Relaxed structures from a DFT study of interstitial O in amorphous In-Ga-Zn oxide (In:Ga:Zn = 4:1:1)

They can include metastable forms and reference structures, such as a clean host or a free molecule. Learned potentials proposed many of the starting structures, and made any amorphous part.

A periodic cell (Ga12In48O103Zn12, charge -2), relaxed in HSE06:
175
Lattice="13.1555 0 0 0 13.1555 0 0 0 13.1555" pbc="T T T"
O 1.087 0.546 0.209
In 3.623 7.338 0.165
O 4.853 3.327 0.379
In 8.817 3.728 0.444
In 7.156 6.917 0.43
O 9.604 11.113 0.619
Ga 11.429 1.498 0.841
O 2.428 5.622 0.762
In 5.954 1.607 0.853
O 2.435 11.46 0.868
O 9.621 1.767 1.028
In 2.95 0.387 1.214
O 12.133 5.317 1.241
In 10.534 6.697 1.224
O 0.703 8.196 1.229
In 0.369 11.934 1.305
O 11.617 12.887 1.276
O 5.377 10.937 1.452
O 7.422 0.146 1.552
O 8.869 7.964 1.595
In 3.564 4.148 1.702
O 7.368 3.035 1.793
In 3.597 9.98 1.931
In 0.736 6.216 1.976
O 9.708 4.722 2.086
O 6.468 5.94 2.081
O 12.087 2.519 2.239
O 3.821 7.928 2.15
O 2.713 2.319 2.307
O 4.759 0.507 2.439
In 10.392 11.468 2.536
Ga 11.552 4.251 2.633
O 12.314 10.678 2.617
In 8.572 1.491 2.849
O 1.272 0.04 2.935
In 6.306 12.06 2.891
O 11.753 7.322 2.992
In 0.801 2.247 3.239
O 0.78 4.404 3.192
In 7.763 4.819 3.194
In 0.019 8.878 3.175
In 5.141 6.941 3.392
O 2.034 10.079 3.421
O 8.484 10.923 3.353
O 3.897 5.081 3.534
O 6.293 8.704 3.491
In 8.351 8.737 3.476
O 10.102 0.018 3.85
O 1.535 7.087 3.839
In 3.811 1.589 4.015
O 7.311 0.375 4.188
O 8.694 6.541 4.231
O 8.4 3.1 4.332
O 5.376 2.791 4.439
O 11.175 4.678 4.428
O 5.365 11.116 4.479
In 1.665 11.899 4.58
In 2.132 5.143 4.69
O 6.295 5.604 4.75
In 10.748 6.902 4.729
O 10.075 8.923 4.754
O 12.719 2.016 4.932
Zn 8.583 12.229 4.909
In 2.439 8.69 5.03
O 2.239 2.715 5.074
O 3.206 0.039 5.18
In 11.673 0.311 5.153
O 4.496 7.998 5.309
Ga 5.812 9.443 5.274
Ga 5.138 4.319 5.434
O 0.137 8.804 5.444
Zn 9.501 4.097 5.514
O 12.925 11.867 5.45
In 6.996 1.917 5.602
O 7.462 8.576 5.748
Ga 7.416 6.704 5.797
In 12.448 3.818 5.98
O 2.622 10.608 6.017
O 0.735 5.234 6.173
In 4.6 12.067 6.239
O 3.767 5.171 6.351
O 8.497 5.445 6.639
In 9.206 9.386 6.575
Zn 12.632 10.234 6.571
O 8.657 11.443 6.624
O 8.656 1.186 6.664
Ga 1.856 2.023 6.748
O 11.395 6.616 6.699
O 6.222 3.502 6.783
In 0.328 7.144 6.814
O 2.401 7.615 6.8
O 5.789 0.586 6.876
O 10.65 3.68 7.026
Ga 4.198 6.962 6.987
O 5.496 10.307 6.963
O 11.246 0.28 7.18
O 6.15 6.761 7.328
O 0.358 2.837 7.531
O 1.498 0.402 7.551
O 10.974 9.984 7.643
Zn 10.309 11.81 7.713
Zn 10.066 1.968 7.754
Ga 2.376 10.711 7.836
O 3.216 2.575 7.917
In 10.085 5.631 8.043
Zn 12.96 12.861 7.996
In 7.594 13.108 7.997
In 6.999 4.892 8.245
O 8.976 8.035 8.158
O 0.586 10.832 8.164
O 3.644 12.056 8.235
In 5.271 2.144 8.393
In 3.257 4.543 8.666
O 3.832 6.583 8.845
O 0.447 7.333 8.861
Zn 7.147 7.859 8.881
O 3.253 9.504 8.912
O 7.154 1.726 9.084
In 5.067 10.586 9.074
O 5.314 4.153 9.16
O 8.789 4.478 9.188
Ga 0.377 3.211 9.305
O 9.116 12.119 9.283
In 2.543 0.385 9.392
O 6.511 12.105 9.432
In 10.446 8.732 9.502
O 1.383 4.735 9.631
O 10.094 1.671 9.663
In 2.252 7.918 9.735
O 6.683 9.477 9.748
O 12.012 12.375 9.658
O 12 4.051 9.879
O 10.568 6.594 9.867
O 4.303 1.253 10.147
In 12.552 6.079 10.128
O 6.977 6.292 10.063
Ga 10.439 13.115 10.153
O 0.997 1.752 10.267
In 0.102 10.806 10.324
Ga 7.855 10.88 10.256
O 12.118 9.114 10.543
Zn 8.078 2.223 10.599
O 1.75 12.097 10.634
In 5.019 5.94 10.697
O 9.298 9.827 10.849
Zn 8.73 5.462 10.874
Zn 10.896 2.93 10.972
O 3.658 4.352 10.956
Zn 5.659 13.095 11.081
O 1.496 9.318 11.226
O 4.649 11.289 11.193
O 3.057 6.895 11.357
O 9.14 3.42 11.64
In 3.845 2.525 11.837
In 1.879 5.116 11.826
O 0.261 6.452 11.909
O 7.326 11.532 11.941
O 10.194 13.075 11.931
In 2.749 10.847 11.951
O 7.033 1.214 12.082
Ga 0.681 1.799 12.122
O 12.049 2.168 12.392
In 12.979 8.568 12.478
O 1.892 3.118 12.55
O 5.369 6.434 12.674
In 5.808 10.266 12.675
O 12.872 10.841 12.669
O 4.322 0.724 12.825
O 8.747 5.794 12.816
O 7.204 8.789 12.775
Zn 11.209 11.69 12.755
In 9.214 9.259 12.891
O 10.972 8.152 12.993
O 3.887 9.362 12.987
In 8.426 12.953 12.952

A periodic cell (Ga12In48O102Zn12), relaxed in r2SCAN:
174
Lattice="13.1555 0 0 0 13.1555 0 0 0 13.1555" pbc="T T T"
O 1.153 0.588 0.173
O 4.936 3.445 0.177
In 3.55 7.295 0.168
In 8.853 3.725 0.442
In 7.139 6.926 0.458
O 9.603 11.152 0.597
Ga 11.459 1.524 0.784
In 6.015 1.665 0.784
O 2.373 5.563 0.773
O 2.441 11.457 0.815
O 9.635 1.748 0.994
In 3.036 0.397 1.13
O 12.145 5.289 1.214
In 10.516 6.653 1.224
O 11.662 12.906 1.221
O 0.771 8.216 1.263
In 0.401 11.958 1.27
O 5.337 10.965 1.415
O 7.439 0.163 1.536
In 3.697 4.167 1.632
O 8.858 7.954 1.602
O 7.373 3.052 1.801
In 3.581 9.962 1.913
In 0.699 6.233 2.035
O 9.728 4.711 2.113
O 6.425 5.892 2.077
O 2.759 2.368 2.232
O 3.789 7.896 2.151
O 12.072 2.475 2.257
O 4.796 0.56 2.401
In 10.382 11.505 2.516
O 12.306 10.701 2.554
Ga 11.634 4.24 2.66
O 1.323 0.045 2.901
In 8.58 1.495 2.855
In 6.325 12.061 2.861
O 11.802 7.29 2.994
In 0.827 2.21 3.184
O 0.634 4.381 3.24
In 7.781 4.825 3.204
In 13.147 8.927 3.184
In 5.142 6.939 3.398
O 6.272 8.726 3.431
O 2.004 10.083 3.403
O 8.462 10.944 3.354
O 3.937 5.033 3.532
In 8.351 8.748 3.482
O 10.089 0.043 3.837
O 1.576 7.029 3.879
In 3.835 1.612 3.978
O 7.295 0.391 4.203
O 8.718 6.539 4.259
O 8.376 3.108 4.372
O 5.326 11.127 4.446
O 11.188 4.678 4.454
O 5.397 2.8 4.558
In 1.676 11.916 4.58
In 2.134 5.078 4.652
O 10.116 8.943 4.736
O 6.32 5.597 4.794
In 10.784 6.91 4.764
Zn 8.568 12.252 4.912
O 12.837 1.956 4.963
O 2.267 2.758 5.019
In 2.438 8.678 5.006
In 11.686 0.299 5.129
O 3.185 0.109 5.215
Ga 5.81 9.46 5.233
O 4.503 7.999 5.29
O 0.128 8.774 5.425
O 12.917 11.825 5.431
Zn 9.538 4.08 5.506
Ga 5.115 4.361 5.463
In 6.989 1.935 5.647
O 7.466 8.584 5.682
Ga 7.473 6.706 5.817
In 12.52 3.808 5.941
O 2.656 10.6 5.992
O 0.835 5.21 6.238
In 4.58 12.055 6.23
O 3.744 5.241 6.353
In 9.183 9.445 6.537
Zn 12.604 10.201 6.545
O 8.66 11.506 6.639
O 8.649 1.261 6.703
Ga 1.848 1.949 6.659
O 8.538 5.422 6.696
O 11.415 6.586 6.764
In 0.353 7.126 6.813
O 5.793 0.573 6.884
O 2.425 7.718 6.876
O 6.011 3.589 7.031
O 10.711 3.616 6.997
Ga 4.228 7.047 6.982
O 5.508 10.281 6.953
O 11.248 0.27 7.163
O 6.167 6.779 7.332
O 1.467 0.342 7.488
O 0.422 2.853 7.519
O 10.967 9.974 7.638
Zn 10.148 1.92 7.738
O 3.239 2.554 7.79
Ga 2.398 10.592 7.818
Zn 10.328 11.804 7.757
Zn 12.95 12.794 7.964
In 7.613 13.147 8.025
In 10.208 5.413 8.099
O 8.864 8.152 8.136
O 0.598 10.705 8.137
In 7.074 4.889 8.249
O 3.615 11.998 8.223
In 5.185 2.023 8.407
In 3.165 4.553 8.405
O 3.901 6.521 8.829
O 0.567 7.068 8.865
Zn 7.082 7.891 8.86
O 3.291 9.447 8.968
O 7.101 1.819 9.101
In 5.081 10.595 9.081
O 8.791 4.318 9.229
Ga 0.385 3.26 9.285
O 9.113 12.181 9.309
In 2.446 0.289 9.367
O 6.509 12.128 9.438
In 10.319 8.769 9.475
O 11.96 12.224 9.575
O 10.204 1.712 9.656
In 2.291 7.82 9.726
O 12.038 4.241 9.801
O 1.639 4.522 9.791
O 6.685 9.478 9.827
O 10.325 6.578 9.896
O 4.656 3.97 10.005
O 6.96 6.191 9.969
O 4.242 1.112 10.084
O 0.869 1.679 10.182
In 12.35 6.396 10.23
Ga 10.492 13.138 10.153
In 0.054 10.642 10.26
Ga 7.858 10.928 10.283
O 12.128 8.813 10.432
Zn 8.194 2.355 10.507
O 1.66 12.001 10.609
In 5.019 5.965 10.694
Zn 11.028 3.004 10.942
Zn 8.806 5.449 10.886
O 9.349 9.934 10.895
Zn 5.693 13.069 11.139
O 1.483 9.185 11.218
O 4.627 11.283 11.188
O 3.023 6.609 11.345
In 4.055 2.591 11.601
O 9.285 3.461 11.644
In 1.655 5.077 11.896
In 2.724 10.783 11.903
O 10.288 13.143 11.935
O 7.114 1.315 12.037
Ga 0.767 1.785 12.039
O 0.149 6.454 12.005
O 7.293 11.613 11.951
O 2.109 3.099 12.304
O 12.166 2.283 12.391
In 12.976 8.579 12.563
O 12.854 10.79 12.58
O 4.426 0.786 12.748
O 5.343 6.444 12.661
O 7.207 8.781 12.745
In 5.8 10.257 12.652
Zn 11.217 11.684 12.73
O 8.733 5.803 12.828
O 3.866 9.299 12.943
In 9.214 9.269 12.924
In 8.478 13.037 12.926
O 10.97 8.142 13.004
